Relaxed crystal structures

Cs2NaScCl6 (Fm-3m), relaxed in r2SCAN+rVV10:
{"group": "Fm-3m", "cell": {"a": 10.405}, "sites": [["Cs", "8c", 0.25, 0.25, 0.25], ["Na", "4b", 0.5, 0.5, 0.5], ["Sc", "4a", 0, 0, 0], ["Cl", "24e", 0.2387, 0, 0]]}

Cs2AgScCl6 (Fm-3m), relaxed in r2SCAN+rVV10:
{"group": "Fm-3m", "cell": {"a": 10.376}, "sites": [["Cs", "8c", 0.25, 0.25, 0.25], ["Ag", "4b", 0.5, 0.5, 0.5], ["Sc", "4a", 0, 0, 0], ["Cl", "24e", 0.2396, 0, 0]]}

LiTl2ScCl6 (R-3), relaxed in r2SCAN+rVV10:
{"group": "R-3", "cell": {"a": 7.045, "c": 17.062}, "sites": [["Tl", "6c", 0, 0, 0.2508], ["Li", "3b", 0, 0, 0.5], ["Sc", "3a", 0, 0, 0], ["Cl", "18f", 0.2017, 0.3296, 0.083]]}

HgScCl4 (P-1), relaxed in r2SCAN+rVV10:
{"group": "P-1", "cell": {"a": 6.254, "b": 6.28, "c": 8.107, "alpha": 74.69, "beta": 82.22, "gamma": 81.64}, "sites": [["Hg", "2i", 0.1314, 0.1101, 0.0427], ["Sc", "2i", 0.5666, 0.2824, 0.3802], ["Cl", "2i", 0.4681, 0.227, 0.1068], ["Cl", "2i", 0.6585, 0.3499, 0.6529], ["Cl", "2i", 0.2392, 0.0988, 0.5445], ["Cl", "2i", 0.8875, 0.4346, 0.2204]]}

ScSbCl6 (R3), relaxed in r2SCAN+rVV10:
{"group": "R3", "cell": {"a": 6.587, "c": 17.497}, "sites": [["Sc", "3a", 0, 0, 0.1667], ["Sb", "3a", 0, 0, 0.8337], ["Cl", "9b", 0.309, -0.001, 0.2473], ["Cl", "9b", 0.3196, 0.3002, 0.0834]]}

CsHg2ScCl6 (C2/m), relaxed in r2SCAN+rVV10:
{"group": "C2/m", "cell": {"a": 9.85, "b": 7.475, "c": 8.676, "beta": 122.8}, "sites": [["Sc", "2a", 0, 0, 0], ["Cs", "2c", 0, 0, 0.5], ["Hg", "4i", 0.447, 0, 0.3275], ["Cl", "4i", 0.2484, 0, -0.0105], ["Cl", "8j", 0.1207, 0.2323, 0.247]]}

Tl2AgScCl6 (C2/m), relaxed in r2SCAN+rVV10:
{"group": "I2/m", "cell": {"a": 7.395, "b": 7.091, "c": 9.984, "beta": 89.22}, "sites": [["Sc", "2a", 0, 0, 0], ["Ag", "2c", 0, 0, 0.5], ["Tl", "4i", 0.5083, 0, 0.2476], ["Cl", "4i", 0.0776, 0, 0.2404], ["Cl", "8j", 0.2336, 0.2449, -0.0434]]}
